Relaxed structures from a DFT study of In on Si's site at the 90° Shockley partial in Si (Fd-3m)

They can include metastable forms and reference structures, such as a clean host or a free molecule. Learned potentials proposed many of the starting structures, and made any amorphous part.

The defect in the dipole's cell (InSi575, charge -1), relaxed in r2SCAN:
576
Lattice="18.8602 -18.9094 0.0129 21.0645 18.9094 -0.0214 0 0 15.3992" pbc="T T T"
Si 19.64 -16.15 0.019
Si 21.828 -15.348 0.02
Si 15.071 -12.997 0.016
Si 21.739 -12.991 0.014
Si 17.292 -12.203 0.018
Si 23.924 -12.161 0.012
Si 10.55 -9.863 0.017
Si 17.263 -9.838 0.013
Si 23.901 -9.819 0.007
Si 19.487 -9.053 0.012
Si 19.521 -6.692 0.011
Si 8.259 -5.883 0.01
Si 15.071 -5.898 0.004
Si 21.748 -5.902 0.007
Si 28.341 -5.926 0.017
Si 34.84 -3.633 0.003
Si 15.168 -3.532 0.002
Si 21.831 -3.542 0.022
Si 3.681 -2.756 0.021
Si 17.441 -2.757 0.003
Si 24.057 -2.752 0.008
Si 17.741 -0.408 0.012
Si 1.081 0.396 0.031
Si 20.261 2.747 0.005
Si 34.015 2.705 0.016
Si 7.34 2.789 0.002
Si 13.746 2.89 0.016
Si 22.511 3.545 0.004
Si 36.223 3.548 0.007
Si 15.954 3.604 0.006
Si 29.36 5.837 0.025
Si 16.015 5.94 0.009
Si 22.617 5.904 0.003
Si 31.609 6.646 0
Si 11.654 6.717 -0.007
Si 18.226 6.711 0.002
Si 24.861 6.683 0.006
Si 11.654 9.033 0.006
Si 24.891 9.049 0.003
Si 18.247 9.057 0.005
Si 13.85 9.826 0.028
Si 27.127 9.83 0.014
Si 20.455 9.851 -0.001
Si 20.421 12.206 -0.003
Si 27.103 12.206 0.002
Si 16.022 12.94 -0.007
Si 22.63 12.998 -0.005
Si 22.538 15.356 -0.006
Si 18.128 16.135 0.003
Si 28.377 -3.576 0.064
Si 3.348 -0.398 0.082
Si 7.63 0.427 0.071
Si 29.329 3.444 0.053
Si 13.823 12.162 0.054
Si 30.596 -2.849 0.154
Si 13.35 0.608 0.262
Si 31.135 -0.605 0.662
Si 11.136 0.613 1.254
Si 33.34 -0.605 1.663
Si 11.718 -3.426 1.804
Si 10.579 2.864 1.76
Si 16.324 -16.146 1.944
Si 18.525 -15.345 1.946
Si 18.424 -12.988 1.939
Si 25.026 -12.958 1.923
Si 13.896 -12.256 1.939
Si 20.631 -12.197 1.937
Si 13.893 -9.864 1.931
Si 20.6 -9.841 1.933
Si 27.189 -9.818 1.906
Si 16.132 -9.064 1.94
Si 29.408 -9.097 1.926
Si 9.431 -9.04 1.944
Si 22.808 -9.04 1.934
Si 29.399 -6.775 1.928
Si 16.167 -6.688 1.941
Si 22.837 -6.689 1.931
Si 9.435 -6.636 1.931
Si 18.413 -5.908 1.937
Si 25.052 -5.906 1.924
Si 11.687 -5.824 1.869
Si 25.14 -3.552 1.923
Si 4.837 -3.533 1.949
Si 18.505 -3.543 1.945
Si 33.753 -2.895 1.93
Si 20.751 -2.751 1.937
Si 14.054 -2.705 1.905
Si 21.045 -0.4 1.913
Si 27.609 -0.423 1.877
Si 23.319 0.391 1.859
Si 37.711 0.403 1.918
Si 23.619 2.742 1.918
Si 4.076 2.761 1.934
Si 16.968 2.754 1.935
Si 32.73 3.385 1.932
Si 19.194 3.546 1.931
Si 25.909 3.507 1.92
Si 6.227 3.608 1.905
Si 12.717 3.718 1.926
Si 32.72 5.8 1.922
Si 19.297 5.902 1.928
Si 25.983 5.88 1.925
Si 12.741 6.022 1.939
Si 14.952 6.738 1.936
Si 21.521 6.7 1.926
Si 8.344 6.768 1.862
Si 28.265 9.033 1.939
Si 14.955 9.067 1.947
Si 21.555 9.06 1.926
Si 17.155 9.847 1.932
Si 23.778 9.852 1.924
Si 17.118 12.19 1.93
Si 23.755 12.216 1.923
Si 19.311 12.989 1.925
Si 25.979 13.011 1.927
Si 19.227 15.34 1.925
Si 21.408 16.145 1.922
Si 21.083 18.503 1.929
Si 31.592 -6.007 2.019
Si 27.361 -2.783 1.977
Si 7.06 -2.705 1.956
Si 14.531 -0.379 2.007
Si 4.48 0.415 2.001
Si 16.747 0.4 1.959
Si 30.381 2.648 2.033
Si 28.248 6.636 1.962
Si 31.576 -3.681 2.087
Si 6.793 -0.339 2.107
Si 29.807 0.341 2.324
Si 11.235 -0.345 3.462
Si 34.251 0.334 3.68
Si 9.47 3.682 3.695
Si 26.092 -9.067 3.839
Si 12.775 -9.033 3.847
Si 26.095 -6.738 3.849
Si 12.791 -6.634 3.825
Si 21.844 -3.548 3.85
Si 24.073 -2.76 3.844
Si 10.659 -2.65 3.754
Si 24.293 -0.403 3.82
Si 36.565 -0.417 3.787
Si 1.105 0.406 3.848
Si 26.511 0.376 3.768
Si 33.984 2.702 3.83
Si 13.691 2.768 3.827
Si 22.521 3.544 3.842
Si 36.208 3.531 3.838
Si 22.626 5.909 3.846
Si 9.451 6.007 3.764
Si 24.869 6.701 3.841
Si 24.906 9.072 3.845
Si 20.415 12.195 3.85
Si 27.146 12.256 3.848
Si 22.622 12.987 3.847
Si 22.531 15.344 3.843
Si 18.111 16.146 3.841
Si 19.648 -16.145 3.87
Si 21.833 -15.341 3.871
Si 15.064 -13.012 3.859
Si 21.736 -12.99 3.863
Si 17.288 -12.215 3.862
Si 23.928 -12.192 3.857
Si 10.546 -9.871 3.864
Si 17.263 -9.85 3.859
Si 23.893 -9.849 3.855
Si 19.488 -9.061 3.858
Si 19.522 -6.7 3.856
Si 28.312 -6.04 3.855
Si 15.053 -5.872 3.864
Si 21.746 -5.904 3.855
Si 8.323 -5.802 3.865
Si 28.33 -3.731 3.861
Si 34.818 -3.609 3.882
Si 15.117 -3.495 3.869
Si 8.311 -3.388 3.855
Si 3.663 -2.764 3.866
Si 17.405 -2.743 3.865
Si 3.337 -0.405 3.872
Si 17.72 -0.394 3.92
Si 13.434 0.414 3.901
Si 19.992 0.398 3.869
Si 20.271 2.75 3.853
Si 26.98 2.706 3.875
Si 7.296 2.892 3.857
Si 15.904 3.551 3.857
Si 29.353 5.823 3.916
Si 15.995 5.904 3.859
Si 31.606 6.634 3.855
Si 18.21 6.687 3.852
Si 11.645 6.771 3.853
Si 18.24 9.037 3.851
Si 11.638 9.092 3.86
Si 13.856 9.819 3.878
Si 20.447 9.839 3.852
Si 27.149 9.865 3.855
Si 13.837 12.142 3.911
Si 16.018 12.956 3.863
Si 30.466 -2.87 4.027
Si 29.32 3.424 3.98
Si 7.704 0.602 4.124
Si 29.904 -0.618 4.531
Si 9.908 0.605 5.123
Si 27.687 -0.611 5.516
Si 10.447 2.848 5.627
Si 11.708 -3.436 5.74
Si 27.3 -2.898 5.746
Si 33.411 -0.432 5.716
Si 37.696 0.395 5.706
Si 12.663 3.571 5.75
Si 8.358 6.749 5.714
Si 21.103 18.511 5.744
Si 16.298 -16.156 5.788
Si 18.506 -15.357 5.793
Si 18.413 -12.998 5.79
Si 25.024 -12.943 5.796
Si 13.939 -12.209 5.784
Si 20.622 -12.207 5.789
Si 20.589 -9.852 5.786
Si 13.914 -9.833 5.771
Si 27.196 -9.827 5.76
Si 22.797 -9.059 5.78
Si 29.402 -9.065 5.795
Si 9.429 -9.046 5.79
Si 16.149 -9.05 5.781
Si 16.18 -6.683 5.778
Si 22.818 -6.712 5.781
Si 29.393 -6.74 5.81
Si 9.434 -6.646 5.787
Si 31.599 -5.999 5.847
Si 18.424 -5.907 5.78
Si 25.029 -5.941 5.775
Si 11.681 -5.833 5.764
Si 4.822 -3.55 5.783
Si 25.086 -3.604 5.775
Si 18.519 -3.547 5.773
Si 20.763 -2.751 5.768
Si 33.706 -2.795 5.786
Si 7.03 -2.708 5.772
Si 14.015 -2.699 5.821
Si 21.06 -0.401 5.786
Si 4.319 0.409 5.823
Si 16.589 0.405 5.846
Si 23.299 0.406 5.767
Si 16.956 2.748 5.785
Si 4.08 2.773 5.784
Si 23.597 2.758 5.776
Si 19.19 3.539 5.777
Si 32.856 3.505 5.788
Si 6.237 3.631 5.801
Si 25.866 3.551 5.768
Si 12.709 5.913 5.755
Si 19.296 5.898 5.778
Si 25.966 5.911 5.772
Si 32.782 5.879 5.776
Si 14.917 6.694 5.783
Si 21.523 6.69 5.774
Si 28.226 6.67 5.809
Si 14.937 9.036 5.799
Si 21.555 9.051 5.775
Si 28.257 9.054 5.787
Si 17.146 9.815 5.775
Si 23.779 9.839 5.774
Si 17.12 12.157 5.773
Si 23.75 12.203 5.77
Si 19.306 12.988 5.771
Si 25.972 12.995 5.772
Si 19.228 15.346 5.762
Si 21.412 16.148 5.765
Si 31.577 -3.674 5.905
Si 6.527 -0.374 5.884
Si 14.267 -0.339 5.948
Si 30.632 2.678 5.889
Si 31.226 0.368 6.18
Si 9.814 -0.375 7.309
Si 26.762 0.374 7.512
Si 10.408 -2.682 7.598
Si 24.449 -0.408 7.632
Si 34.511 0.366 7.607
Si 27.015 2.724 7.646
Si 9.465 3.673 7.587
Si 9.443 5.994 7.64
Si 19.64 -16.15 7.719
Si 21.828 -15.348 7.72
Si 15.07 -12.998 7.715
Si 21.739 -12.99 7.714
Si 17.291 -12.204 7.717
Si 23.924 -12.16 7.712
Si 10.549 -9.864 7.717
Si 17.262 -9.838 7.712
Si 23.901 -9.818 7.709
Si 12.785 -9.053 7.698
Si 19.487 -9.053 7.711
Si 26.109 -9.036 7.687
Si 12.815 -6.668 7.675
Si 19.52 -6.693 7.71
Si 26.129 -6.695 7.701
Si 8.259 -5.883 7.711
Si 15.071 -5.899 7.706
Si 21.747 -5.903 7.707
Si 28.339 -5.923 7.732
Si 28.37 -3.571 7.698
Si 34.833 -3.635 7.672
Si 8.186 -3.51 7.7
Si 15.168 -3.533 7.705
Si 21.828 -3.542 7.692
Si 3.681 -2.756 7.721
Si 17.441 -2.758 7.705
Si 24.053 -2.753 7.684
Si 17.74 -0.408 7.712
Si 36.723 -0.412 7.664
Si 1.081 0.397 7.731
Si 19.979 0.397 7.694
Si 20.261 2.747 7.705
Si 34.013 2.703 7.716
Si 7.34 2.789 7.701
Si 13.746 2.89 7.716
Si 29.33 3.439 7.743
Si 22.511 3.545 7.704
Si 36.222 3.546 7.705
Si 15.955 3.604 7.707
Si 29.361 5.834 7.72
Si 16.015 5.94 7.709
Si 22.617 5.904 7.703
Si 31.609 6.645 7.699
Si 11.654 6.717 7.672
Si 18.226 6.711 7.703
Si 24.861 6.683 7.707
Si 11.654 9.032 7.674
Si 24.891 9.049 7.704
Si 18.247 9.057 7.706
Si 13.849 9.827 7.724
Si 27.127 9.83 7.715
Si 20.455 9.85 7.699
Si 20.421 12.206 7.697
Si 27.103 12.205 7.702
Si 16.02 12.939 7.687
Si 22.629 12.997 7.696
Si 22.538 15.355 7.694
Si 18.122 16.135 7.682
Si 3.347 -0.398 7.781
Si 7.63 0.427 7.771
Si 13.821 12.163 7.765
Si 30.59 -2.854 7.865
Si 13.35 0.608 7.963
Si 31.129 -0.61 8.367
Si 11.136 0.615 8.954
Si 33.336 -0.617 9.366
Si 11.72 -3.425 9.506
Si 27.293 -2.7 9.528
Si 27.587 -0.379 9.544
Si 10.579 2.866 9.46
Si 16.321 -16.148 9.643
Si 18.522 -15.346 9.645
Si 18.422 -12.989 9.638
Si 25.024 -12.963 9.622
Si 13.896 -12.256 9.639
Si 20.629 -12.198 9.637
Si 13.894 -9.864 9.63
Si 20.599 -9.841 9.632
Si 27.189 -9.821 9.608
Si 16.134 -9.064 9.64
Si 29.421 -9.129 9.6
Si 9.431 -9.041 9.643
Si 22.807 -9.04 9.634
Si 29.409 -6.822 9.618
Si 16.169 -6.687 9.641
Si 22.846 -6.686 9.631
Si 9.436 -6.637 9.631
Si 18.416 -5.908 9.638
Si 25.062 -5.896 9.628
Si 11.688 -5.824 9.569
Si 4.834 -3.534 9.65
Si 18.52 -3.544 9.641
Si 25.123 -3.536 9.596
Si 33.772 -2.906 9.607
Si 20.772 -2.753 9.629
Si 14.057 -2.703 9.608
Si 21.05 -0.401 9.612
Si 23.323 0.39 9.561
Si 37.706 0.4 9.616
Si 23.623 2.74 9.616
Si 4.074 2.759 9.634
Si 16.969 2.755 9.636
Si 32.727 3.384 9.631
Si 19.195 3.546 9.633
Si 25.916 3.493 9.613
Si 6.226 3.605 9.604
Si 12.714 3.726 9.621
Si 32.72 5.799 9.621
Si 19.297 5.901 9.629
Si 25.987 5.87 9.621
Si 12.736 6.032 9.63
Si 14.95 6.739 9.634
Si 21.521 6.698 9.628
Si 8.342 6.767 9.56
Si 28.266 9.03 9.638
Si 14.951 9.067 9.646
Si 21.554 9.059 9.627
Si 17.151 9.849 9.629
Si 23.779 9.849 9.626
Si 17.115 12.192 9.629
Si 23.754 12.213 9.624
Si 19.307 12.989 9.623
Si 25.978 13.01 9.627
Si 19.213 15.339 9.616
Si 21.397 16.142 9.617
Si 21.078 18.5 9.626
Si 31.584 -6.002 9.727
Si 7.058 -2.706 9.657
Si 14.532 -0.376 9.709
Si 4.478 0.413 9.701
Si 16.749 0.4 9.661
Si 30.377 2.647 9.729
Si 28.25 6.631 9.661
Si 31.6 -3.672 9.789
Si 6.792 -0.34 9.807
Si 29.794 0.344 10.02
Si 11.235 -0.343 11.162
Si 34.246 0.329 11.382
Si 9.469 3.683 11.395
Si 26.062 -9.096 11.538
Si 12.776 -9.032 11.547
Si 26.08 -6.781 11.548
Si 12.794 -6.633 11.525
In 28.334 -3.764 11.536
Si 24.089 -2.757 11.545
Si 10.659 -2.649 11.453
Si 24.3 -0.402 11.523
Si 36.561 -0.42 11.487
Si 1.1 0.4 11.547
Si 26.519 0.369 11.476
Si 33.981 2.698 11.529
Si 13.687 2.778 11.527
Si 22.527 3.54 11.543
Si 36.205 3.529 11.537
Si 22.629 5.905 11.546
Si 9.45 6.008 11.464
Si 24.875 6.687 11.543
Si 24.909 9.062 11.545
Si 20.411 12.195 11.549
Si 27.146 12.253 11.547
Si 22.619 12.986 11.547
Si 22.52 15.342 11.542
Si 18.106 16.143 11.54
Si 19.641 -16.152 11.57
Si 21.826 -15.351 11.571
Si 15.064 -13.013 11.559
Si 21.725 -13.004 11.562
Si 17.287 -12.215 11.561
Si 23.915 -12.213 11.557
Si 10.548 -9.871 11.563
Si 23.874 -9.878 11.555
Si 17.265 -9.85 11.559
Si 19.49 -9.06 11.558
Si 19.527 -6.7 11.556
Si 28.313 -6.232 11.555
Si 15.056 -5.871 11.563
Si 21.753 -5.903 11.555
Si 8.322 -5.803 11.564
Si 34.814 -3.609 11.582
Si 15.128 -3.495 11.569
Si 21.86 -3.547 11.551
Si 8.311 -3.389 11.554
Si 3.655 -2.767 11.565
Si 17.421 -2.744 11.566
Si 3.333 -0.407 11.571
Si 17.726 -0.395 11.62
Si 13.432 0.422 11.6
Si 19.999 0.394 11.571
Si 20.275 2.747 11.554
Si 26.984 2.698 11.577
Si 7.295 2.892 11.556
Si 15.903 3.553 11.556
Si 29.355 5.821 11.616
Si 15.992 5.906 11.559
Si 31.607 6.634 11.555
Si 18.208 6.689 11.552
Si 11.645 6.771 11.552
Si 18.235 9.039 11.55
Si 11.637 9.09 11.559
Si 13.854 9.818 11.578
Si 20.443 9.839 11.552
Si 27.149 9.861 11.555
Si 13.837 12.142 11.611
Si 16.016 12.958 11.563
Si 30.629 -2.779 11.733
Si 29.322 3.423 11.681
Si 7.704 0.602 11.823
Si 29.927 -0.604 12.235
Si 9.907 0.606 12.823
Si 27.697 -0.602 13.238
Si 10.446 2.85 13.327
Si 11.71 -3.436 13.438
Si 33.41 -0.436 13.419
Si 37.694 0.393 13.406
Si 8.356 6.747 13.415
Si 21.1 18.508 13.444
Si 16.296 -16.157 13.488
Si 18.504 -15.359 13.493
Si 18.412 -12.999 13.49
Si 25.023 -12.948 13.496
Si 13.942 -12.205 13.484
Si 20.62 -12.209 13.489
Si 20.589 -9.852 13.487
Si 13.917 -9.83 13.47
Si 27.195 -9.829 13.457
Si 22.796 -9.059 13.478
Si 29.415 -9.096 13.519
Si 9.429 -9.047 13.49
Si 16.152 -9.048 13.481
Si 29.405 -6.787 13.517
Si 16.184 -6.681 13.477
Si 22.827 -6.71 13.481
Si 9.434 -6.646 13.486
Si 31.595 -5.993 13.541
Si 18.429 -5.906 13.479
Si 25.038 -5.933 13.47
Si 11.681 -5.833 13.463
Si 4.819 -3.551 13.48
Si 25.075 -3.591 13.499
Si 18.534 -3.547 13.477
Si 20.785 -2.753 13.477
Si 33.736 -2.798 13.513
Si 7.027 -2.709 13.47
Si 14.018 -2.698 13.517
Si 21.068 -0.403 13.489
Si 4.317 0.406 13.522
Si 16.591 0.406 13.544
Si 23.308 0.403 13.471
Si 16.956 2.748 13.483
Si 4.078 2.77 13.483
Si 23.603 2.753 13.48
Si 19.191 3.539 13.475
Si 25.876 3.532 13.482
Si 32.859 3.512 13.489
Si 6.235 3.627 13.501
Si 12.66 3.579 13.453
Si 12.704 5.923 13.462
Si 19.295 5.898 13.476
Si 25.971 5.897 13.479
Si 32.786 5.884 13.475
Si 14.915 6.696 13.484
Si 21.523 6.689 13.472
Si 28.228 6.667 13.51
Si 14.935 9.036 13.499
Si 21.554 9.05 13.473
Si 28.257 9.051 13.487
Si 17.143 9.817 13.477
Si 23.779 9.837 13.471
Si 17.119 12.159 13.473
Si 23.749 12.201 13.468
Si 19.304 12.988 13.472
Si 25.971 12.994 13.47
Si 19.218 15.345 13.467
Si 21.405 16.146 13.467
Si 31.616 -3.667 13.61
Si 27.246 -2.838 13.59
Si 6.526 -0.375 13.583
Si 14.268 -0.337 13.645
Si 30.635 2.694 13.598
Si 31.232 0.394 13.885
Si 9.814 -0.375 15.008
Si 26.78 0.356 15.234
Si 10.408 -2.683 15.295
Si 24.459 -0.41 15.338
Si 34.518 0.37 15.302
Si 9.465 3.673 15.288
Si 9.443 5.995 15.342
Si 12.786 -9.052 15.397
Si 26.109 -9.036 15.383
Si 12.815 -6.667 15.374
Si 26.13 -6.695 15.397
Si 8.185 -3.51 15.397
Si 36.727 -0.412 15.367
Si 19.979 0.397 15.392
Si 27.02 2.711 15.379
